Relaxed structures from a DFT study of interstitial F at the coincidence interface of Pnma NiSi(010) with two sheets of graphene

They can include metastable forms and reference structures, such as a clean host or a free molecule. Learned potentials proposed many of the starting structures, and made any amorphous part.

A periodic cell (1 F, 48 Ni and 48 Si atoms), relaxed in r2SCAN+rVV10:
97
Lattice="10.1996 0 0 0 10.0119 0 0 0 11.1134" pbc="T T T"
Ni 0.06 0.827 0.18
Ni 5.161 4.14 0.186
Ni 0.049 4.187 0.183
Ni 0.048 7.48 0.184
Ni 5.161 7.526 0.187
Si 6.772 2.522 0.749
Si 1.618 2.591 0.717
Si 1.618 9.078 0.716
Si 6.771 9.145 0.749
Si 1.653 5.833 0.789
Si 6.748 5.833 0.772
F 4.506 0.825 1.664
Si 8.577 0.828 1.684
Si 3.48 4.174 1.699
Si 8.573 4.159 1.694
Si 3.481 7.493 1.699
Si 8.572 7.508 1.696
Si 2.838 0.828 1.757
Ni 10.166 2.497 2.29
Ni 5.085 5.834 2.292
Ni 10.159 5.834 2.279
Ni 10.166 9.169 2.29
Ni 5.168 2.723 2.411
Ni 5.169 8.944 2.412
Ni 7.636 2.486 2.969
Ni 2.47 2.584 3.013
Ni 2.519 5.833 2.97
Ni 7.654 5.832 2.973
Ni 2.47 9.081 3.013
Ni 7.636 9.182 2.97
Si 0.889 0.827 3.601
Si 6.08 0.829 3.631
Si 0.892 4.191 3.567
Si 6.069 4.253 3.631
Si 6.069 7.413 3.632
Si 0.892 7.476 3.567
Si 4.2 2.516 4.498
Si 9.306 2.498 4.492
Si 4.187 5.834 4.5
Si 9.322 5.833 4.49
Si 4.2 9.15 4.499
Si 9.307 9.168 4.493
Ni 2.618 0.827 5.051
Ni 7.735 0.828 5.101
Ni 2.592 4.184 5.072
Ni 7.738 4.178 5.083
Ni 2.591 7.484 5.072
Ni 7.739 7.49 5.083
Ni 0.059 0.828 5.767
Ni 5.158 0.827 5.771
Ni 0.06 4.167 5.757
Ni 5.161 4.181 5.771
Ni 0.061 7.5 5.757
Ni 5.161 7.486 5.772
Si 1.657 2.496 6.318
Si 6.767 2.508 6.327
Si 1.652 5.833 6.344
Si 1.657 9.171 6.318
Si 6.767 9.158 6.327
Si 6.764 5.834 6.353
Si 3.474 0.828 7.265
Si 8.585 0.828 7.287
Si 3.464 4.18 7.254
Si 8.587 4.175 7.268
Si 3.464 7.488 7.254
Si 8.587 7.492 7.267
Ni 5.07 2.535 7.803
Ni 10.178 2.503 7.839
Ni 5.076 5.834 7.848
Ni 10.173 5.834 7.837
Ni 5.069 9.134 7.803
Ni 10.178 9.164 7.838
Ni 2.51 2.506 8.509
Ni 7.639 2.519 8.518
Ni 2.529 5.834 8.531
Ni 7.624 5.834 8.53
Ni 7.639 9.147 8.518
Ni 2.511 9.162 8.509
Si 6.091 0.828 8.937
Si 0.911 0.828 9.085
Si 0.925 4.173 9.098
Si 6.027 4.168 9.107
Si 0.926 7.495 9.098
Si 6.026 7.5 9.107
Si 4.19 2.516 9.988
Si 9.305 2.505 10.037
Si 4.23 5.833 10.041
Si 9.315 5.834 10.017
Si 4.191 9.152 9.989
Si 9.305 9.161 10.037
Ni 2.576 0.83 10.596
Ni 7.734 0.827 10.599
Ni 2.612 4.203 10.603
Ni 7.716 4.19 10.608
Ni 2.613 7.465 10.603
Ni 7.716 7.478 10.607
Ni 5.287 0.828 10.942

A periodic cell (1 F, 48 Ni and 48 Si atoms), relaxed in r2SCAN+rVV10:
97
Lattice="10.1996 0 0 0 10.0119 0 0 0 11.1134" pbc="T T T"
Ni 0.046 0.812 0.195
Ni 5.16 0.79 0.206
Ni 0.045 4.163 0.195
Ni 5.161 4.185 0.207
Ni 0.119 7.494 0.188
Ni 4.999 7.493 0.304
Si 1.637 2.488 0.763
Si 6.754 2.487 0.75
Si 1.655 5.817 0.773
Si 1.656 9.17 0.773
Si 6.764 5.85 0.871
Si 6.763 9.137 0.869
Si 3.466 0.815 1.696
Si 8.571 0.81 1.709
Si 3.466 4.161 1.696
Si 8.572 4.165 1.709
Si 3.429 7.493 1.768
Si 8.629 7.494 1.82
Ni 5.064 2.488 2.251
Ni 10.164 2.487 2.264
Ni 5.059 5.808 2.335
Ni 10.184 5.826 2.3
Ni 5.059 9.179 2.335
Ni 10.184 9.163 2.3
Ni 2.505 2.488 2.941
Ni 7.625 2.487 2.941
Ni 2.518 5.812 2.986
Ni 7.624 5.798 3.028
Ni 2.518 9.175 2.986
Ni 7.624 9.188 3.028
Si 0.923 0.828 3.532
Si 6.009 0.854 3.544
Si 0.922 4.147 3.531
Si 6.009 4.121 3.545
Si 6.029 7.493 3.549
Si 0.934 7.494 3.568
Si 4.175 2.487 4.426
Si 9.327 2.487 4.438
Si 4.204 5.809 4.512
Si 9.314 5.82 4.499
Si 4.204 9.177 4.512
Si 9.313 9.166 4.5
Ni 2.592 0.825 5.047
Ni 7.721 0.879 5.009
Ni 2.591 4.15 5.046
Ni 7.723 4.097 5.009
Ni 2.623 7.494 5.074
Ni 7.689 7.494 5.088
Ni 0.078 0.835 5.724
Ni 5.128 0.884 5.723
Ni 0.078 4.14 5.724
Ni 5.128 4.09 5.723
Ni 0.039 7.494 5.751
Ni 5.178 7.492 5.791
Si 6.746 5.718 6.237
Si 6.747 9.269 6.237
Si 1.646 2.487 6.324
Si 6.746 2.488 6.332
Si 1.648 5.826 6.312
Si 1.647 9.161 6.313
Si 3.418 0.874 7.226
Si 8.601 0.887 7.188
Si 3.418 4.1 7.225
Si 8.602 4.087 7.188
Si 3.465 7.494 7.285
Si 8.588 7.494 7.303
Ni 10.181 2.486 7.848
Ni 5.019 5.657 7.76
Ni 10.17 5.816 7.826
Ni 10.169 9.172 7.826
Ni 5.021 9.331 7.762
Ni 5.066 2.487 7.864
Si 6.204 7.493 8.046
Ni 7.657 5.661 8.417
Ni 7.657 9.323 8.418
Ni 2.501 2.488 8.545
Ni 7.62 2.487 8.529
Ni 2.503 5.803 8.502
Ni 2.503 9.184 8.502
Si 0.903 0.813 9.119
Si 6.014 0.82 9.145
Si 0.902 4.162 9.118
Si 6.014 4.155 9.145
Si 0.923 7.494 9.093
F 6.206 7.486 9.722
Si 4.143 5.79 10.032
Si 9.295 5.826 10.018
Si 4.144 9.196 10.032
Si 9.295 9.161 10.018
Si 4.205 2.488 10.059
Si 9.28 2.488 10.058
Ni 2.592 0.831 10.615
Ni 7.699 0.778 10.637
Ni 2.591 4.145 10.616
Ni 7.699 4.198 10.637
Ni 2.605 7.493 10.609
Ni 7.894 7.495 10.879

A periodic cell (1 F, 48 Ni and 48 Si atoms), relaxed in r2SCAN+rVV10:
97
Lattice="10.1996 0 0 0 10.0119 0 0 0 11.1134" pbc="T T T"
Si 1.008 0.05 0.014
Si 6.031 0.814 0.412
Si 6.018 4.136 0.386
Si 0.903 4.172 0.42
Si 0.952 7.4 0.373
Si 6.023 7.46 0.407
F 0.983 1.409 0.92
Ni 7.606 2.483 1.001
Ni 2.546 5.802 0.992
Ni 7.605 5.808 0.981
Ni 2.649 9.04 0.996
Ni 7.597 9.137 1.005
Ni 2.658 2.701 1.059
Ni 5.113 2.482 1.673
Ni 5.091 5.801 1.678
Ni 10.16 5.843 1.689
Ni 10.123 8.961 1.686
Ni 5.099 9.136 1.677
Ni 9.974 2.696 1.814
Si 3.487 0.837 2.207
Si 8.585 0.788 2.264
Si 3.515 4.209 2.339
Si 8.513 4.219 2.313
Si 3.51 7.432 2.3
Si 8.518 7.45 2.288
Si 6.76 2.473 3.203
Si 1.635 2.57 3.228
Si 1.657 5.827 3.196
Si 6.743 5.822 3.212
Si 1.635 9.147 3.161
Si 6.755 9.172 3.202
Ni 0.06 0.826 3.766
Ni 5.14 0.819 3.76
Ni 0.039 4.219 3.829
Ni 5.178 4.152 3.8
Ni 0.041 7.456 3.782
Ni 5.176 7.482 3.784
Ni 2.595 0.814 4.417
Ni 7.711 0.815 4.463
Ni 2.612 4.187 4.503
Ni 7.697 4.153 4.479
Ni 2.608 7.489 4.454
Ni 7.697 7.493 4.468
Si 4.191 2.477 5.027
Si 9.31 2.495 5.035
Si 4.213 9.162 5.009
Si 9.306 9.156 5.016
Si 4.212 5.829 5.056
Si 9.287 5.837 5.081
Si 0.928 0.806 5.943
Si 6.021 0.815 5.955
Si 6.018 4.142 5.982
Si 0.919 4.157 6
Si 0.917 7.476 5.951
Si 6.021 7.478 5.977
Ni 2.518 2.481 6.54
Ni 7.623 2.481 6.537
Ni 2.527 9.133 6.487
Ni 7.62 9.151 6.537
Ni 2.522 5.819 6.553
Ni 7.606 5.813 6.552
Ni 5.069 2.476 7.224
Ni 10.182 2.462 7.236
Ni 5.064 5.803 7.236
Ni 10.168 5.831 7.246
Ni 10.154 9.149 7.203
Ni 5.086 9.152 7.213
Si 3.501 0.793 7.735
Si 8.55 0.809 7.787
Si 3.459 4.139 7.816
Si 8.586 4.143 7.804
Si 3.498 7.48 7.785
Si 8.565 7.482 7.801
Si 1.672 9.097 8.622
Si 6.754 2.487 8.727
Si 1.658 5.813 8.738
Si 6.745 5.797 8.72
Si 6.753 9.145 8.733
Si 1.67 2.448 8.76
Ni 0.033 0.801 9.268
Ni 5.171 0.81 9.306
Ni 5.152 4.135 9.309
Ni 0.062 4.15 9.317
Ni 0.052 7.475 9.306
Ni 5.17 7.466 9.31
Ni 2.704 0.689 9.88
Ni 7.695 0.823 10
Ni 2.598 4.147 10.006
Ni 7.694 4.16 9.993
Ni 7.689 7.438 9.995
Ni 2.629 7.479 9.982
Si 9.157 9.114 10.519
Si 4.189 2.465 10.567
Si 9.245 2.527 10.554
Si 4.217 5.802 10.582
Si 9.299 5.806 10.587
Si 4.293 9.133 10.582

A periodic cell (1 F, 48 Ni and 48 Si atoms), relaxed in r2SCAN+rVV10:
97
Lattice="10.1996 0 0 0 10.0119 0 0 0 11.1134" pbc="T T T"
Si 0.929 0.835 0.454
Si 6.019 0.828 0.481
Si 0.931 4.17 0.456
Si 6.019 4.178 0.481
Si 6.038 7.508 0.506
Ni 2.537 2.501 1.072
Ni 7.617 2.503 1.055
Ni 7.62 5.818 1.098
Ni 7.619 9.198 1.099
Ni 2.573 5.679 1.183
Ni 2.572 9.343 1.183
Si 1.121 7.51 1.555
Ni 10.182 2.502 1.736
Ni 5.098 2.503 1.752
Ni 10.137 5.673 1.838
Ni 5.086 5.832 1.774
Ni 5.086 9.187 1.774
Ni 10.136 9.346 1.84
Si 3.504 7.51 2.297
Si 8.582 7.508 2.315
Si 3.519 0.903 2.413
Si 8.534 0.889 2.374
Si 3.519 4.104 2.41
Si 8.534 4.117 2.374
Si 1.663 2.503 3.269
Si 6.762 2.503 3.277
Si 6.764 5.841 3.286
Si 6.764 9.176 3.288
Si 1.662 5.734 3.363
Si 1.662 9.284 3.365
Ni 0.094 7.51 3.809
Ni 5.155 7.509 3.849
Ni 0.044 0.901 3.877
Ni 5.194 0.85 3.877
Ni 0.045 4.106 3.877
Ni 5.193 4.155 3.875
Ni 2.606 7.508 4.512
Ni 7.74 7.507 4.526
Ni 7.708 0.84 4.554
Ni 2.639 0.895 4.591
Ni 2.639 4.112 4.59
Ni 7.708 4.166 4.553
Si 4.23 5.835 5.101
Si 9.321 5.825 5.087
Si 4.23 9.182 5.101
Si 9.32 9.193 5.088
Si 4.244 2.503 5.163
Si 9.291 2.503 5.174
Si 6.049 7.508 6.031
Si 6.04 0.844 6.069
Si 0.926 0.869 6.056
Si 0.926 4.136 6.055
Si 6.039 4.162 6.068
Si 0.946 7.509 6.051
Ni 2.54 5.813 6.572
Ni 7.634 5.827 6.614
Ni 2.541 9.205 6.572
Ni 7.633 9.19 6.614
Ni 2.542 2.503 6.66
Ni 7.621 2.504 6.659
Ni 5.081 2.503 7.337
Ni 10.18 2.503 7.349
Ni 5.101 5.84 7.3
Ni 10.175 5.823 7.265
Ni 5.1 9.177 7.299
Ni 10.175 9.194 7.265
Si 3.546 7.509 7.78
Si 8.546 7.509 7.831
Si 3.488 0.827 7.891
Si 8.582 0.83 7.903
Si 3.488 4.181 7.892
Si 8.582 4.176 7.905
Si 1.68 5.865 8.731
Si 1.682 9.152 8.729
Si 1.669 2.503 8.85
Si 6.753 2.503 8.837
Si 6.772 5.832 8.828
Si 6.772 9.185 8.826
Ni 10.115 7.51 9.296
Ni 0.076 0.806 9.393
Ni 5.162 0.826 9.405
Ni 0.077 4.2 9.394
Ni 5.162 4.179 9.405
Ni 5.234 7.508 9.411
Ni 2.81 7.508 9.835
Ni 2.616 0.794 10.076
Ni 7.708 0.846 10.098
Ni 2.616 4.212 10.077
Ni 7.709 4.16 10.099
Ni 7.721 7.51 10.103
Si 4.197 2.503 10.655
Si 9.321 2.502 10.654
Si 4.211 5.842 10.696
Si 9.261 5.807 10.682
Si 4.21 9.176 10.696
Si 9.259 9.212 10.683
F 1.124 7.514 10.993

A periodic cell (1 F, 48 Ni and 48 Si atoms), relaxed in r2SCAN+rVV10:
97
Lattice="10.1996 0 0 0 10.0119 0 0 0 11.1134" pbc="T T T"
Ni 7.487 2.423 0.548
Ni 2.454 2.524 0.505
Ni 2.454 5.84 0.504
Ni 7.487 5.938 0.549
Ni 2.472 9.186 0.508
Ni 7.536 9.188 0.506
Si 5.909 0.818 1.103
Si 5.906 4.181 1.137
Si 5.91 7.545 1.102
Si 0.887 0.756 1.167
Si 0.898 4.183 1.167
Si 0.886 7.607 1.167
Si 4.124 2.51 2.028
Si 9.218 2.493 2.034
Si 4.124 5.853 2.028
Si 9.217 5.87 2.034
Si 4.14 9.187 2.025
Si 9.204 9.188 2.035
Ni 2.557 0.832 2.619
Ni 7.608 0.826 2.608
Ni 2.553 4.182 2.637
Ni 7.636 4.181 2.587
Ni 2.556 7.532 2.619
Ni 7.609 7.538 2.608
Ni 5.078 0.842 3.293
Ni 10.179 0.828 3.307
Ni 5.077 4.182 3.303
Ni 10.175 4.181 3.306
Ni 5.078 7.52 3.292
Ni 10.178 7.535 3.307
Si 1.585 2.501 3.863
Si 6.674 2.513 3.853
Si 1.585 5.863 3.862
Si 6.675 5.85 3.854
Si 1.582 9.188 3.889
Si 6.669 9.187 3.88
Si 3.405 0.834 4.803
Si 8.481 0.83 4.789
Si 3.402 4.182 4.823
Si 8.492 4.182 4.801
Si 3.405 7.529 4.803
Si 8.481 7.534 4.79
Ni 10.087 2.476 5.338
Ni 10.087 5.888 5.339
Ni 4.996 2.506 5.374
Ni 4.996 5.857 5.374
Ni 4.991 9.188 5.372
Ni 10.093 9.188 5.384
Ni 7.528 2.504 6.044
Ni 7.528 5.859 6.044
Ni 2.457 2.489 6.053
Ni 2.456 5.873 6.054
Ni 2.442 9.187 6.066
Ni 7.546 9.188 6.067
Si 0.91 4.182 6.473
Si 0.844 0.842 6.642
Si 5.943 0.837 6.634
Si 5.929 4.182 6.621
Si 0.844 7.522 6.643
Si 5.943 7.527 6.633
Si 9.207 2.494 7.524
Si 9.209 5.869 7.524
Si 4.123 2.504 7.572
Si 4.122 5.859 7.573
Si 4.133 9.188 7.553
Si 9.248 9.188 7.576
Ni 2.534 0.82 8.143
Ni 7.63 0.807 8.138
Ni 2.552 4.181 8.135
Ni 7.593 4.184 8.132
Ni 2.534 7.544 8.143
Ni 7.63 7.557 8.138
Ni 0.105 4.18 8.477
Ni 5.066 0.823 8.833
Ni 10.179 0.869 8.836
Ni 5.078 4.181 8.829
Ni 5.066 7.541 8.832
Ni 10.178 7.495 8.835
Si 6.635 2.421 9.364
Si 1.59 2.487 9.398
Si 1.588 5.876 9.397
Si 6.635 5.945 9.367
Si 1.566 9.188 9.421
Si 6.671 9.187 9.438
Si 8.498 0.835 10.348
Si 3.39 0.85 10.345
Si 3.395 4.182 10.333
F 9.524 4.182 10.312
Si 3.391 7.513 10.343
Si 8.498 7.528 10.348
Si 7.855 4.182 10.405
Ni 4.985 2.511 10.939
Ni 4.984 5.851 10.939
Ni 4.977 9.188 10.927
Ni 10.102 9.188 10.941
Ni 10.187 2.286 11.061
Ni 10.185 6.077 11.061

A periodic cell (1 F, 48 Ni and 48 Si atoms), relaxed in r2SCAN+rVV10:
97
Lattice="10.1996 0 0 0 10.0119 0 0 0 11.1134" pbc="T T T"
Si 1.124 0.838 0.321
Si 6.241 0.827 0.309
Si 1.165 4.169 0.332
Si 6.234 4.19 0.325
Si 1.154 7.496 0.319
Si 6.243 7.485 0.297
Ni 7.837 9.137 0.816
Ni 2.75 2.483 0.899
Ni 7.839 2.526 0.864
Ni 2.732 5.835 0.897
Ni 7.848 5.836 0.897
Ni 2.742 9.191 0.896
Ni 5.261 9.148 1.538
Ni 0.205 2.525 1.571
Ni 5.31 2.513 1.567
Ni 0.19 5.82 1.578
Ni 5.288 5.841 1.585
Ni 0.224 9.151 1.562
Si 8.87 0.818 1.967
Si 3.675 7.505 2.148
Si 8.817 7.5 2.133
Si 3.719 0.834 2.163
Si 3.699 4.16 2.15
Si 8.784 4.164 2.163
Si 6.937 9.077 2.974
Si 1.891 2.503 3.089
Si 6.999 2.457 3.083
Si 1.865 5.812 3.068
Si 6.987 5.853 3.071
Si 1.883 9.174 3.104
Ni 5.398 0.821 3.612
Ni 0.291 0.858 3.648
Ni 5.396 4.19 3.638
Ni 0.301 7.471 3.65
Ni 5.366 7.471 3.642
Ni 0.275 4.147 3.665
Ni 8.05 0.622 4.034
Ni 2.82 4.189 4.348
Ni 7.939 4.198 4.335
Ni 2.819 7.461 4.339
Ni 7.947 7.501 4.328
Ni 2.865 0.839 4.369
Si 9.457 2.486 4.927
Si 4.391 2.553 4.875
Si 4.44 5.833 4.943
Si 9.545 5.829 4.937
Si 4.362 9.108 4.875
Si 9.621 9.142 4.898
Si 7.132 1.039 5.837
Si 6.213 4.172 5.827
Si 1.153 0.858 5.852
Si 1.137 4.162 5.857
Si 1.161 7.509 5.858
Si 6.261 7.549 5.851
F 5.605 0.774 6.31
Ni 2.739 5.831 6.439
Ni 7.845 5.813 6.443
Ni 7.967 9.076 6.428
Ni 2.744 2.51 6.456
Ni 2.728 9.184 6.465
Ni 7.92 2.85 6.588
Ni 0.195 2.508 7.131
Ni 0.234 5.857 7.135
Ni 5.295 5.859 7.125
Ni 0.223 9.191 7.118
Ni 5.206 2.703 7.229
Ni 5.147 8.979 7.233
Si 8.771 0.873 7.704
Si 3.673 4.217 7.744
Si 3.648 7.46 7.744
Si 8.832 7.463 7.733
Si 3.62 0.847 7.811
Si 8.866 4.329 7.864
Si 6.95 9.15 8.585
Si 1.86 2.503 8.66
Si 6.947 2.565 8.695
Si 1.882 5.841 8.664
Si 6.972 5.86 8.653
Si 1.861 9.191 8.67
Ni 0.245 0.846 9.235
Ni 5.365 0.839 9.248
Ni 0.295 7.511 9.238
Ni 0.331 4.189 9.274
Ni 5.362 4.236 9.273
Ni 5.362 7.464 9.26
Ni 7.904 0.819 9.88
Ni 2.83 4.168 9.928
Ni 2.821 7.512 9.924
Ni 7.928 7.529 9.895
Ni 2.809 0.845 9.956
Ni 7.934 4.211 9.97
Si 4.433 2.518 10.499
Si 9.518 2.513 10.489
Si 4.408 5.848 10.536
Si 9.528 5.86 10.511
Si 4.415 9.17 10.478
Si 9.538 9.176 10.48

A periodic cell (48 Ni and 48 Si atoms), relaxed in r2SCAN+rVV10:
96
Lattice="10.1996 0 0 0 10.0119 0 0 0 11.1134" pbc="T T T"
Si 1.157 0.837 0.306
Si 6.256 0.837 0.306
Si 1.157 4.174 0.306
Si 6.256 4.174 0.306
Si 1.157 7.511 0.306
Si 6.256 7.511 0.306
Ni 2.755 2.506 0.888
Ni 7.855 2.506 0.888
Ni 2.755 5.843 0.889
Ni 7.855 5.843 0.889
Ni 2.755 9.18 0.889
Ni 7.855 9.18 0.889
Ni 0.205 2.505 1.573
Ni 5.305 2.505 1.573
Ni 0.205 5.842 1.573
Ni 5.305 5.842 1.573
Ni 0.205 9.179 1.573
Ni 5.305 9.179 1.573
Si 3.707 0.837 2.155
Si 8.806 0.837 2.155
Si 3.707 4.174 2.155
Si 8.806 4.174 2.155
Si 3.706 7.511 2.155
Si 8.806 7.511 2.155
Si 1.885 2.505 3.084
Si 6.985 2.505 3.084
Si 1.885 5.842 3.084
Si 6.985 5.842 3.084
Si 1.885 9.18 3.084
Si 6.985 9.18 3.084
Ni 0.287 0.837 3.667
Ni 5.386 0.837 3.667
Ni 0.287 4.174 3.667
Ni 5.387 4.174 3.667
Ni 0.287 7.512 3.667
Ni 5.387 7.512 3.667
Ni 2.837 0.836 4.351
Ni 7.937 0.836 4.351
Ni 2.837 4.174 4.351
Ni 7.937 4.174 4.351
Ni 2.837 7.511 4.351
Ni 7.937 7.511 4.351
Si 4.435 2.505 4.934
Si 9.535 2.505 4.934
Si 4.435 5.843 4.934
Si 9.535 5.843 4.934
Si 4.435 9.18 4.934
Si 9.535 9.18 4.934
Si 1.157 0.837 5.862
Si 6.256 0.837 5.862
Si 1.157 4.174 5.862
Si 6.256 4.174 5.862
Si 1.157 7.511 5.863
Si 6.256 7.511 5.862
Ni 2.755 2.506 6.445
Ni 7.855 2.506 6.445
Ni 2.755 5.843 6.445
Ni 7.855 5.843 6.445
Ni 2.755 9.18 6.445
Ni 7.855 9.18 6.445
Ni 0.206 2.505 7.13
Ni 5.305 2.505 7.13
Ni 0.205 5.842 7.129
Ni 5.305 5.842 7.129
Ni 0.205 9.18 7.129
Ni 5.305 9.18 7.129
Si 3.707 0.837 7.712
Si 8.806 0.837 7.712
Si 3.707 4.174 7.712
Si 8.806 4.174 7.712
Si 3.707 7.511 7.712
Si 8.806 7.511 7.712
Si 1.885 2.505 8.641
Si 6.985 2.505 8.641
Si 1.885 5.842 8.641
Si 6.985 5.842 8.641
Si 1.885 9.18 8.641
Si 6.985 9.18 8.641
Ni 0.287 0.837 9.224
Ni 5.387 0.837 9.224
Ni 0.287 4.174 9.223
Ni 5.387 4.174 9.223
Ni 0.287 7.512 9.223
Ni 5.387 7.512 9.223
Ni 2.837 0.836 9.908
Ni 7.937 0.836 9.908
Ni 2.837 4.174 9.908
Ni 7.937 4.174 9.908
Ni 2.837 7.511 9.908
Ni 7.937 7.511 9.908
Si 4.435 2.505 10.49
Si 9.535 2.505 10.49
Si 4.435 5.843 10.491
Si 9.535 5.843 10.491
Si 4.435 9.18 10.491
Si 9.535 9.18 10.491

A periodic cell (84 C, 1 F, 65 Ni and 65 Si atoms), relaxed in r2SCAN+rVV10 with the first 58 atoms held:
215
Lattice="5.0979 5.5565 0 -10.1958 11.1131 0 0.3987 -1.5391 21.9629" pbc="T T T"
C 0.135 -0.316 16.065
C -0.919 0.656 16.063
C 1.834 1.535 16.065
C -0.594 2.065 16.065
C 0.781 2.507 16.068
C -3.021 2.595 16.069
C -1.647 3.036 16.068
C 3.533 3.387 16.069
C 1.106 3.917 16.067
C -1.322 4.446 16.077
C 2.48 4.359 16.07
C 0.053 4.889 16.073
C -3.749 4.976 16.093
C -2.375 5.417 16.093
C 2.805 5.77 16.07
C -4.802 5.947 16.101
C 0.378 6.3 16.075
C 1.752 6.742 16.068
C -2.049 6.828 16.102
C -0.675 7.27 16.094
C -4.477 7.357 16.11
C -3.103 7.799 16.105
C -6.905 7.886 16.104
C -5.531 8.328 16.111
C -0.35 8.68 16.095
C -7.959 8.858 16.09
C 1.024 9.122 16.084
C -2.778 9.209 16.11
C -5.206 9.739 16.106
C -1.403 9.651 16.106
C -3.831 10.181 16.111
C -7.634 10.268 16.077
C -6.26 10.71 16.086
C -1.078 11.061 16.106
C -8.687 11.239 16.065
C -3.506 11.59 16.111
C -2.132 12.033 16.112
C -5.935 12.12 16.08
C -4.56 12.562 16.097
C -6.988 13.09 16.068
C -4.235 13.972 16.084
C -5.289 14.943 16.072
Si -0.189 -0.457 19.531
Si -2.741 3.088 19.543
Si 2.358 3.109 19.535
Si -5.304 5.098 19.546
Si -0.199 5.089 19.543
Si -2.754 8.647 19.548
Si -7.851 8.66 19.534
Si -5.306 10.656 19.54
Ni 0.627 1.664 19.604
Ni -1.927 6.532 19.612
Ni 3.173 6.527 19.611
Ni -4.482 7.213 19.619
Ni 0.625 7.204 19.621
Ni -7.029 12.102 19.615
Ni -1.935 12.096 19.614
Ni -4.481 12.772 19.607
Si -0.612 1.01 0.85
Si -3.162 4.688 0.835
Si -0.613 6.55 0.845
Si -5.729 6.568 0.824
Si -3.179 10.249 0.824
Si -8.282 10.28 0.842
Si -5.734 12.138 0.83
Ni -2.296 2.505 0.874
Ni 0.251 3.206 0.881
Si 1.93 4.718 0.854
Ni -7.411 8.079 0.869
Ni -2.301 8.056 0.856
Ni 0.253 8.743 0.867
Ni -4.861 8.756 0.86
Ni -7.408 13.64 0.88
Ni -4.859 14.329 0.867
Si 1.19 1.944 2.542
Si -1.341 3.778 2.529
Ni -4.77 5.281 2.487
Ni 0.339 5.288 2.536
Ni -2.216 5.96 2.503
Ni 2.896 5.979 2.537
Si -3.911 7.453 2.478
Si 1.206 7.469 2.516
Si -1.362 9.342 2.489
Si -6.469 9.377 2.494
Ni -9.863 10.871 2.534
Ni -4.777 10.865 2.493
Ni -2.231 11.53 2.481
Ni -7.323 11.552 2.517
Si -3.92 13.046 2.502
Si -6.45 14.92 2.523
Si -5.739 6.559 4.131
Ni -7.415 8.083 4.117
Ni -2.33 8.051 4.123
Ni -4.869 8.743 4.114
Ni 0.233 8.747 4.14
Si -3.185 10.232 4.118
Si -0.613 1.005 4.229
Ni -2.299 2.51 4.185
Ni 0.253 3.205 4.216
Si -3.175 4.688 4.155
Si 1.946 4.723 4.214
Si -0.632 6.564 4.17
Si -8.278 10.294 4.201
Si -5.722 12.147 4.16
Ni -7.396 13.655 4.189
Ni -4.856 14.336 4.17
Ni -2.252 11.506 5.743
Ni -4.793 5.264 5.776
Ni 0.321 5.301 5.817
Ni -2.255 5.971 5.805
Si -3.953 7.463 5.803
Si 1.201 7.513 5.837
Si -1.396 9.313 5.795
Si -6.42 9.355 5.773
Ni -4.761 10.856 5.781
Ni -7.284 11.566 5.849
Si -3.895 13.058 5.822
Si 1.234 1.954 5.884
Si -1.39 3.8 5.867
Si 3.778 3.787 5.902
Ni 2.871 5.999 5.897
Ni -9.86 10.886 5.91
Si -5.87 6.454 7.397
Si -0.64 6.614 7.426
Ni -2.392 8.048 7.425
Ni -7.387 8.1 7.365
Ni 0.195 8.791 7.426
Si -3.201 10.202 7.416
Ni 0.229 3.214 7.484
Si 1.902 4.693 7.543
Ni -4.883 8.672 7.51
Si -8.185 10.211 7.467
Si -5.634 12.134 7.485
Ni -4.792 14.304 7.505
Si -0.654 1.098 7.556
Ni 2.844 2.541 7.595
Ni -2.36 2.619 7.575
Si -3.268 4.83 7.586
Ni 0.441 -0.25 8.919
Ni -5.081 5.171 9.026
Ni 0.33 5.374 8.988
Ni 2.842 6.06 9.013
Ni -7.215 11.468 9.012
Si 1.261 1.824 9.096
Si -1.411 4.033 9.058
Ni -2.14 6.21 9.106
Si -4.072 7.258 9.147
Ni -4.611 10.889 9.077
Si 3.745 4.036 9.152
Si 1.078 7.489 9.191
Si -6.394 9.429 9.218
Si -3.49 12.97 9.257
Si -1.145 8.511 9.39
Ni -6.336 7.245 9.517
Si -2.26 10.734 9.595
Ni -5.632 13.179 9.582
F 0.97 2.662 10.431
C -5.886 12.105 12.749
C -5.562 13.516 12.745
C 0.183 -0.329 12.765
C 0.507 1.08 12.794
C 1.883 1.522 12.801
C -1.919 1.609 12.771
C -0.545 2.052 12.797
C 2.207 2.933 12.815
C 3.579 3.376 12.775
C -0.221 3.462 12.809
C 1.154 3.905 12.819
C -2.648 3.989 12.76
C -1.272 4.431 12.778
C 3.905 4.785 12.772
C -3.701 4.961 12.755
C 1.478 5.312 12.784
C -0.949 5.842 12.77
C 2.853 5.756 12.773
C 0.425 6.284 12.771
C -3.377 6.37 12.761
C -2.002 6.812 12.764
C -5.803 6.9 12.768
C -4.429 7.342 12.766
C 0.75 7.694 12.762
C -6.856 7.872 12.764
C 2.125 8.137 12.763
C -1.678 8.222 12.77
C -0.302 8.665 12.766
C -4.105 8.752 12.765
C -2.731 9.193 12.775
C -6.533 9.283 12.757
C -5.157 9.724 12.758
C -8.96 9.812 12.754
C 0.022 10.075 12.762
C -7.586 10.254 12.756
C -2.406 10.604 12.775
C -1.03 11.047 12.775
C -4.833 11.134 12.757
C -3.46 11.577 12.771
C -7.263 11.664 12.764
C -3.134 12.986 12.764
C -4.186 13.959 12.75
Si 1.608 0.406 21.148
Si -0.926 2.231 21.145
Si -3.485 5.939 21.138
Si 1.619 5.938 21.145
Si -6.045 7.806 21.143
Si -0.934 7.796 21.142
Ni -6.928 9.99 21.149
Si -3.492 11.512 21.143
Si -6.035 13.361 21.146
Ni -4.371 3.76 21.151
Ni 0.732 3.76 21.152
Ni -1.819 4.417 21.156
Ni 3.286 4.427 21.158
Ni -9.471 9.331 21.15
Ni -4.383 9.328 21.152
Ni -1.831 9.982 21.151
